Relaxed point defects in ThMg15 (P-6m2)

Each is one defect in a periodic cell, named by the atoms that it adds and removes. Nearby atoms may have rearranged, and its site needn't be the most stable one. Unless it was free, the lattice is the bulk crystal's, which may come from another functional.

One interstitial Fe atom (FeMg60Th4, net moment 1.4 μB), relaxed in r2SCAN with the lattice free:
65
Lattice="-0.1216 -0.0106 -10.4304 -6.6343 -9.4964 -0.0897 -8.2157 10.4875 -0.0594" pbc="T T T"
Mg -10.617 -0.229 -10.52
Th -7.433 0.181 -10.452
Mg -9.376 2.823 -10.468
Mg -8.425 5.988 -10.495
Mg -5.342 -2.327 -10.434
Th -5.176 6.256 -10.375
Mg -7.216 8.844 -10.429
Mg -6.714 -4.999 -10.315
Mg -12.273 2.095 -10.051
Mg -5.929 -7.022 -7.985
Mg -7.831 4.055 -7.978
Mg -8.36 -4.577 -7.876
Mg -10.128 -1.959 -7.852
Mg -3.837 -1.101 -7.917
Mg -0.587 -0.699 -7.898
Mg -2.602 1.888 -7.915
Mg -10.039 6.74 -7.905
Mg -4.989 -4.034 -7.767
Mg -12.268 0.285 -7.806
Mg -9.148 1.067 -7.767
Mg -5.872 1.42 -7.808
Mg -10.93 3.683 -7.757
Mg -7.012 -1.633 -7.73
Mg -4.751 4.394 -7.73
Mg -6.91 7.036 -7.733
Mg -6.547 -5.256 -5.454
Mg -12.542 2.384 -5.507
Mg -0.974 1.072 -5.442
Mg -2.142 -1.945 -5.327
Mg -4.155 0.657 -5.299
Mg -9.337 2.879 -5.258
Mg -11.55 5.498 -5.342
Mg -8.323 5.865 -5.259
Mg -8.556 -2.768 -5.237
Mg -5.285 -2.324 -5.226
Mg -10.6 -0.14 -5.188
Mg -7.384 0.227 -5.229
Mg -6.239 3.284 -5.226
Mg -3.038 3.661 -5.242
Mg -5.079 6.35 -5.248
Mg -7.183 8.927 -5.234
Mg -6.186 -7.208 -3.275
Mg -11.108 3.604 -2.866
Mg -0.713 -0.797 -2.794
Mg -2.69 1.803 -2.783
Mg -10.021 6.7 -2.783
Mg -8.227 -4.726 -2.675
Mg -5.066 -4.309 -2.731
Mg -10.181 -1.937 -2.699
Mg -6.995 -1.692 -2.724
Mg -9.086 1.086 -2.704
Mg -5.848 1.412 -2.714
Mg -4.713 4.48 -2.71
Mg -6.775 7.152 -2.675
Mg -3.855 -1.219 -2.608
Mg -12.487 0.82 -2.559
Mg -7.894 4.109 -2.559
Fe -5.002 -6.637 -1.054
Th -7.162 -8.184 -0.373
Mg -8.474 -2.786 -0.094
Mg -1.99 -1.911 -0.066
Mg -3.991 0.73 -0.075
Mg -6.026 3.17 -0.069
Th -11.581 5.305 -0.121
Mg -2.983 3.675 -0.021
